Relaxed structures from a DFT study of CH3CH(CH3)NCHCNC(CH2)CH3 adsorbed on Ni-terminated δ-Ni2Si(100) (axes b < a < c)

They can include metastable forms and reference structures, such as a clean host or a free molecule. Learned potentials proposed many of the starting structures, and made any amorphous part.

A slab (C8H13N2Ni72Si36), relaxed in rev-vdW-DF2 with the first 48 atoms held:
131
Lattice="13.1821 0 0 -5.6624 11.904 0 0 0 25" pbc="T T F"
Ni -0.02 1.707 6
Ni 10.021 3.691 6
Ni 6.881 5.675 6
Ni 3.74 7.659 6
Ni 0.599 9.643 6
Ni -2.542 11.627 6
Ni 4.464 1.849 6.646
Ni 1.323 3.833 6.646
Ni -1.818 5.817 6.646
Ni 8.223 7.801 6.646
Ni 5.083 9.785 6.646
Ni 1.942 11.769 6.646
Si 8.826 1.8 6.872
Si 5.686 3.784 6.872
Si 2.545 5.768 6.872
Si -0.596 7.752 6.872
Si -3.737 9.736 6.872
Si 6.305 11.72 6.872
Si 2.235 1.8 7.232
Si -0.905 3.784 7.232
Si 9.136 5.768 7.232
Si 5.995 7.752 7.232
Si 2.854 9.736 7.232
Si -0.286 11.72 7.232
Ni 11.055 1.849 7.459
Ni 7.914 3.833 7.459
Ni 4.773 5.817 7.459
Ni 1.632 7.801 7.459
Ni -1.508 9.785 7.459
Ni -4.649 11.769 7.459
Ni 6.571 1.707 8.104
Ni 3.43 3.691 8.104
Ni 0.289 5.675 8.104
Ni -2.851 7.659 8.104
Ni 7.19 9.643 8.104
Ni 4.049 11.627 8.104
Ni 3.47 0.277 8.508
Ni 0.33 2.261 8.508
Ni 10.371 4.245 8.508
Ni 7.23 6.229 8.508
Ni 4.09 8.213 8.508
Ni 0.949 10.197 8.508
Ni 12.169 0.135 9.154
Ni 9.028 2.119 9.154
Ni 5.887 4.103 9.154
Ni 2.747 6.087 9.154
Ni -0.394 8.071 9.154
Ni -3.535 10.055 9.154
Si 8.409 8.111 9.232
Si 4.673 2.173 9.337
Si 1.522 4.158 9.334
Si 7.811 0.183 9.363
Si -1.608 6.129 9.353
Si 5.28 10.104 9.376
Si 4.964 6.125 9.708
Si 1.196 0.173 9.77
Si 11.223 2.123 9.786
Si 8.081 4.123 9.8
Si 1.823 8.079 9.796
Si -1.314 10.06 9.782
Ni 5.562 0.108 9.92
Ni 2.438 2.117 9.918
Ni -0.73 4.069 9.921
Ni 9.325 6.055 9.862
Ni 3.037 10.02 9.927
Ni 6.174 8.04 9.952
Ni 10.042 0.209 10.54
Ni 6.908 2.215 10.528
Ni 0.594 6.192 10.524
Ni 7.474 10.188 10.545
Ni -2.507 8.136 10.561
Ni 3.834 4.325 10.663
Ni -0.002 1.758 11.03
Ni 10.048 3.735 11.039
Ni 0.653 9.703 11.029
Ni -2.496 11.676 11.032
Ni 6.775 5.708 11.123
Ni 3.791 7.587 11.108
Ni 8.226 7.789 11.416
Ni 4.447 1.847 11.562
Ni 1.292 3.785 11.553
Ni -1.883 5.809 11.602
Ni 5.11 9.696 11.628
Ni 1.93 11.741 11.595
Si -3.713 9.732 11.903
Si 2.462 5.677 12.143
Si 2.221 1.763 12.238
Ni 11.035 1.795 12.199
Si 5.625 3.725 12.228
Si -0.94 3.765 12.249
Ni 7.889 3.798 12.212
Si 9.079 5.761 12.153
Ni 1.579 7.774 12.209
Ni -1.479 9.747 12.218
Ni -4.673 11.77 12.197
Si 8.773 1.714 12.323
Si -0.691 7.637 12.323
Si 5.943 7.641 12.287
Si 2.873 9.689 12.255
Si 6.254 11.599 12.297
Si -0.299 11.724 12.251
Ni 4.645 5.738 12.725
Ni 6.531 1.682 12.894
Ni 0.253 5.613 12.871
Ni 7.423 9.591 12.93
Ni 4.028 11.564 12.897
Ni 3.345 3.584 12.968
Ni -2.967 7.742 13.017
C 6.574 7.562 14.092
N 7.732 8.251 14.25
N 4.856 6.027 14.624
H 2.761 3.992 14.663
H -3.287 9.71 14.744
C 8.904 7.787 14.822
C -3.141 8.632 14.844
H 2.159 6.423 14.973
C 5.863 6.786 15.028
H 8.272 5.723 15.093
H 4.441 3.407 15.181
C 3.581 4.042 15.44
H -2.3 8.329 15.471
C 8.898 6.484 15.584
C 3.991 5.488 15.691
H 9.921 6.095 15.665
C 2.775 6.399 15.887
H 6.083 6.854 16.104
H 3.09 7.43 16.107
H 3.1 3.613 16.332
H 4.586 5.501 16.626
H 8.512 6.639 16.606
H 2.154 6.033 16.718

A slab (C8H13N2Ni72Si36), relaxed in rev-vdW-DF2 with the first 48 atoms held:
131
Lattice="13.1821 0 0 -5.6624 11.904 0 0 0 25" pbc="T T F"
Ni -0.02 1.707 6
Ni 10.021 3.691 6
Ni 6.881 5.675 6
Ni 3.74 7.659 6
Ni 0.599 9.643 6
Ni -2.542 11.627 6
Ni 4.464 1.849 6.646
Ni 1.323 3.833 6.646
Ni -1.818 5.817 6.646
Ni 8.223 7.801 6.646
Ni 5.083 9.785 6.646
Ni 1.942 11.769 6.646
Si 8.826 1.8 6.872
Si 5.686 3.784 6.872
Si 2.545 5.768 6.872
Si -0.596 7.752 6.872
Si -3.737 9.736 6.872
Si 6.305 11.72 6.872
Si 2.235 1.8 7.232
Si -0.905 3.784 7.232
Si 9.136 5.768 7.232
Si 5.995 7.752 7.232
Si 2.854 9.736 7.232
Si -0.286 11.72 7.232
Ni 11.055 1.849 7.459
Ni 7.914 3.833 7.459
Ni 4.773 5.817 7.459
Ni 1.632 7.801 7.459
Ni -1.508 9.785 7.459
Ni -4.649 11.769 7.459
Ni 6.571 1.707 8.104
Ni 3.43 3.691 8.104
Ni 0.289 5.675 8.104
Ni -2.851 7.659 8.104
Ni 7.19 9.643 8.104
Ni 4.049 11.627 8.104
Ni 3.47 0.277 8.508
Ni 0.33 2.261 8.508
Ni 10.371 4.245 8.508
Ni 7.23 6.229 8.508
Ni 4.09 8.213 8.508
Ni 0.949 10.197 8.508
Ni 12.169 0.135 9.154
Ni 9.028 2.119 9.154
Ni 5.887 4.103 9.154
Ni 2.747 6.087 9.154
Ni -0.394 8.071 9.154
Ni -3.535 10.055 9.154
Si 8.416 8.115 9.332
Si 5.286 10.091 9.266
Si 7.801 0.198 9.351
Si 4.666 2.171 9.355
Si 1.526 4.155 9.358
Si -1.61 6.133 9.353
Si 1.196 0.158 9.774
Si 11.22 2.124 9.791
Si 8.083 4.109 9.803
Si 4.949 6.09 9.788
Si 1.808 8.074 9.793
Si -1.331 10.054 9.781
Ni 5.556 0.103 9.918
Ni 2.417 2.089 9.929
Ni -0.72 4.069 9.922
Ni 9.318 6.053 9.901
Ni 6.17 8.028 9.934
Ni 3.042 10.037 9.859
Ni 6.891 2.214 10.539
Ni 3.747 4.193 10.53
Ni 0.614 6.181 10.539
Ni 7.525 10.158 10.539
Ni 10.013 0.229 10.603
Ni -2.549 8.143 10.564
Ni -0.01 1.762 11.041
Ni 10.065 3.756 11.021
Ni 0.638 9.691 11.023
Ni -2.49 11.676 11.032
Ni 6.905 5.699 11.091
Ni 3.773 7.716 11.065
Ni 8.128 7.776 11.547
Ni 5.131 9.79 11.465
Ni 4.459 1.835 11.585
Ni 1.311 3.813 11.59
Ni -1.856 5.805 11.582
Ni 1.943 11.718 11.582
Si -3.748 9.675 12.066
Si 2.857 9.673 12.121
Si 6.272 11.723 12.123
Ni 11 1.849 12.241
Ni 7.937 3.747 12.229
Si -0.923 3.774 12.249
Ni 4.721 5.756 12.194
Si 9.105 5.756 12.214
Ni 1.579 7.761 12.227
Ni -1.5 9.745 12.194
Si -0.294 11.702 12.241
Ni -4.632 11.775 12.202
Si 2.24 1.8 12.258
Si 5.665 3.703 12.316
Si 2.476 5.688 12.33
Si -0.689 7.648 12.34
Si 5.856 7.746 12.328
Si 8.772 1.623 12.367
Ni 6.545 1.645 12.907
Ni 3.416 3.65 12.911
Ni 0.244 5.626 12.91
Ni 7.243 9.757 12.912
Ni -2.963 7.644 12.985
Ni 4.086 11.413 13.015
C 6.057 8.672 14.033
N 7.348 8.733 14.537
N 4.314 10.375 14.677
H 6.839 6.148 14.8
H 1.62 11.16 14.751
C 8.225 7.805 14.902
C -3.551 8.07 14.888
C 5.079 9.347 14.902
H -3.283 9.127 15.001
H 9.075 1.018 15.317
H 1.826 9.48 15.314
H 8.475 5.725 15.402
C 7.691 6.493 15.406
H -2.954 7.394 15.512
C 1.999 10.535 15.574
C 3.478 10.81 15.835
H 5.074 8.939 15.928
C 9.412 0.375 16.145
H 10.485 0.557 16.304
H 7.334 6.619 16.442
H 1.419 10.771 16.479
H 3.794 10.206 16.705
H 8.865 0.667 17.054

A slab (C8H13N2Ni72Si36), relaxed in rev-vdW-DF2 with the first 48 atoms held:
131
Lattice="13.1821 0 0 -5.6624 11.904 0 0 0 25" pbc="T T F"
Ni -0.02 1.707 6
Ni 10.021 3.691 6
Ni 6.881 5.675 6
Ni 3.74 7.659 6
Ni 0.599 9.643 6
Ni -2.542 11.627 6
Ni 4.464 1.849 6.646
Ni 1.323 3.833 6.646
Ni -1.818 5.817 6.646
Ni 8.223 7.801 6.646
Ni 5.083 9.785 6.646
Ni 1.942 11.769 6.646
Si 8.826 1.8 6.872
Si 5.686 3.784 6.872
Si 2.545 5.768 6.872
Si -0.596 7.752 6.872
Si -3.737 9.736 6.872
Si 6.305 11.72 6.872
Si 2.235 1.8 7.232
Si -0.905 3.784 7.232
Si 9.136 5.768 7.232
Si 5.995 7.752 7.232
Si 2.854 9.736 7.232
Si -0.286 11.72 7.232
Ni 11.055 1.849 7.459
Ni 7.914 3.833 7.459
Ni 4.773 5.817 7.459
Ni 1.632 7.801 7.459
Ni -1.508 9.785 7.459
Ni -4.649 11.769 7.459
Ni 6.571 1.707 8.104
Ni 3.43 3.691 8.104
Ni 0.289 5.675 8.104
Ni -2.851 7.659 8.104
Ni 7.19 9.643 8.104
Ni 4.049 11.627 8.104
Ni 3.47 0.277 8.508
Ni 0.33 2.261 8.508
Ni 10.371 4.245 8.508
Ni 7.23 6.229 8.508
Ni 4.09 8.213 8.508
Ni 0.949 10.197 8.508
Ni 12.169 0.135 9.154
Ni 9.028 2.119 9.154
Ni 5.887 4.103 9.154
Ni 2.747 6.087 9.154
Ni -0.394 8.071 9.154
Ni -3.535 10.055 9.154
Si 7.809 0.175 9.305
Si 4.654 2.162 9.262
Si 1.52 4.159 9.369
Si -1.613 6.139 9.363
Si 8.427 8.126 9.364
Si 5.291 10.106 9.375
Si 1.179 0.142 9.794
Si 11.232 2.12 9.792
Si 8.103 4.128 9.776
Si 4.943 6.099 9.786
Si 1.811 8.073 9.791
Si -1.334 10.059 9.793
Ni 5.556 0.099 9.877
Ni 2.408 2.089 9.898
Ni -0.721 4.072 9.93
Ni 9.323 6.066 9.93
Ni 6.179 8.043 9.933
Ni 3.039 10.022 9.911
Ni 6.899 2.209 10.49
Ni 0.616 6.183 10.54
Ni -2.523 8.176 10.541
Ni 7.512 10.156 10.544
Ni 10.027 0.214 10.582
Ni 3.728 4.197 10.597
Ni 0.011 1.77 11.042
Ni 10.065 3.751 11.032
Ni 6.916 5.733 11.037
Ni 3.787 7.727 11.033
Ni 0.627 9.661 11.055
Ni -2.539 11.655 11.061
Ni 4.438 1.817 11.452
Ni 1.895 11.743 11.514
Ni 1.357 3.775 11.617
Ni -1.822 5.799 11.595
Ni 8.212 7.79 11.596
Ni 5.039 9.794 11.619
Si 5.666 3.745 12.047
Si 8.759 1.724 12.143
Si 2.256 1.757 12.223
Ni 11.032 1.83 12.211
Ni 7.913 3.807 12.199
Ni 4.758 5.813 12.21
Ni 1.644 7.737 12.217
Ni -1.532 9.743 12.227
Si 2.823 9.736 12.228
Ni -4.709 11.748 12.227
Si -0.33 11.691 12.178
Si -0.896 3.766 12.257
Si 2.517 5.627 12.306
Si 9.132 5.761 12.26
Si -0.626 7.672 12.327
Si 5.984 7.758 12.263
Si -3.792 9.671 12.322
Si 6.197 11.642 12.373
Ni 6.472 1.705 12.814
Ni 0.283 5.622 12.902
Ni -2.872 7.622 12.91
Ni 7.155 9.613 12.915
Ni 3.901 11.658 13.043
Ni 3.59 3.546 13.057
C 6.142 1.608 14.64
H 0.808 10.204 14.742
N 4.151 3.123 14.894
H 1.423 3.825 14.857
C 9.188 0.164 15.067
H 3.152 5.746 15.063
H 9.523 1.193 15.215
H 2.418 9.667 15.317
C 2.151 11.81 15.258
N 6.884 0.859 15.383
C 5.127 2.402 15.365
H 4.211 11.296 15.438
C 1.624 10.412 15.455
H 1.706 2.295 15.726
C 1.838 3.386 15.778
C 3.307 3.759 15.955
C 3.531 5.271 15.979
H 4.6 5.512 16.074
H 5.223 2.33 16.46
H 1.202 10.317 16.467
H 1.262 3.768 16.634
H 2.995 5.701 16.838
H 3.647 3.352 16.924

A slab (C8H13N2Ni72Si36), relaxed in rev-vdW-DF2 with the first 48 atoms held:
131
Lattice="13.1821 0 0 -5.6624 11.904 0 0 0 25" pbc="T T F"
Ni -0.02 1.707 6
Ni 10.021 3.691 6
Ni 6.881 5.675 6
Ni 3.74 7.659 6
Ni 0.599 9.643 6
Ni -2.542 11.627 6
Ni 4.464 1.849 6.646
Ni 1.323 3.833 6.646
Ni -1.818 5.817 6.646
Ni 8.223 7.801 6.646
Ni 5.083 9.785 6.646
Ni 1.942 11.769 6.646
Si 8.826 1.8 6.872
Si 5.686 3.784 6.872
Si 2.545 5.768 6.872
Si -0.596 7.752 6.872
Si -3.737 9.736 6.872
Si 6.305 11.72 6.872
Si 2.235 1.8 7.232
Si -0.905 3.784 7.232
Si 9.136 5.768 7.232
Si 5.995 7.752 7.232
Si 2.854 9.736 7.232
Si -0.286 11.72 7.232
Ni 11.055 1.849 7.459
Ni 7.914 3.833 7.459
Ni 4.773 5.817 7.459
Ni 1.632 7.801 7.459
Ni -1.508 9.785 7.459
Ni -4.649 11.769 7.459
Ni 6.571 1.707 8.104
Ni 3.43 3.691 8.104
Ni 0.289 5.675 8.104
Ni -2.851 7.659 8.104
Ni 7.19 9.643 8.104
Ni 4.049 11.627 8.104
Ni 3.47 0.277 8.508
Ni 0.33 2.261 8.508
Ni 10.371 4.245 8.508
Ni 7.23 6.229 8.508
Ni 4.09 8.213 8.508
Ni 0.949 10.197 8.508
Ni 12.169 0.135 9.154
Ni 9.028 2.119 9.154
Ni 5.887 4.103 9.154
Ni 2.747 6.087 9.154
Ni -0.394 8.071 9.154
Ni -3.535 10.055 9.154
Si 1.528 4.143 9.305
Si -1.628 6.13 9.263
Si 7.808 0.19 9.364
Si 4.672 2.17 9.375
Si 8.421 8.126 9.369
Si 5.288 10.107 9.364
Si 1.192 0.138 9.79
Si 11.229 2.123 9.793
Si 8.08 4.111 9.794
Si 4.952 6.088 9.792
Si 1.823 8.096 9.775
Si -1.338 10.069 9.784
Ni 5.56 0.108 9.934
Ni 2.421 2.086 9.911
Ni -0.726 4.068 9.878
Ni 9.308 6.057 9.901
Ni 6.18 8.041 9.931
Ni 3.042 10.034 9.93
Ni 10.04 0.24 10.541
Ni 6.893 2.221 10.544
Ni 0.618 6.177 10.489
Ni 7.517 10.151 10.541
Ni 3.746 4.183 10.582
Ni -2.554 8.166 10.595
Ni 6.912 5.74 11.042
Ni 3.785 7.72 11.031
Ni 0.637 9.703 11.036
Ni -2.495 11.696 11.033
Ni 0.008 1.727 11.054
Ni 10.025 3.72 11.061
Ni 1.277 3.809 11.515
Ni -1.844 5.786 11.454
Ni 4.421 1.859 11.619
Ni 8.26 7.744 11.619
Ni 5.08 9.767 11.596
Ni 1.932 11.76 11.596
Si -0.613 7.715 12.038
Si 2.479 5.692 12.142
Si 2.205 1.802 12.229
Ni 11.032 1.808 12.227
Si -0.948 3.757 12.18
Ni 7.855 3.814 12.226
Si 9.159 5.729 12.231
Ni 4.751 5.799 12.21
Ni 1.633 7.776 12.198
Ni -1.521 9.783 12.207
Ni -4.639 11.709 12.217
Si 8.772 1.737 12.322
Si 6.007 7.735 12.258
Si -3.764 9.6 12.296
Si 2.851 9.73 12.26
Si 6.275 11.64 12.328
Si -0.296 11.728 12.263
Si 5.579 3.708 12.372
Ni 0.191 5.675 12.813
Ni 6.537 1.678 12.915
Ni 7.186 9.591 12.902
Ni 4.029 11.592 12.911
Ni 3.283 3.723 13.044
Ni -2.685 7.522 13.058
C -0.128 5.596 14.641
H 0.18 2.291 14.738
N -2.091 7.145 14.894
H 8.409 8.023 14.881
H -2.898 9.822 15.015
C 2.91 4.13 15.068
H 3.256 5.156 15.218
H 1.781 1.74 15.322
C 1.534 3.886 15.26
H 3.589 3.352 15.437
N 0.615 4.848 15.386
C -1.119 6.42 15.366
C 0.994 2.493 15.456
H 8.601 6.495 15.777
C 8.808 7.575 15.805
C -2.554 9.345 15.944
C -2.881 7.851 15.954
H -1.471 9.513 16.034
H 0.565 2.402 16.465
H -0.998 6.38 16.46
H 8.273 8.013 16.66
H -3.058 9.832 16.791
H -2.555 7.44 16.925
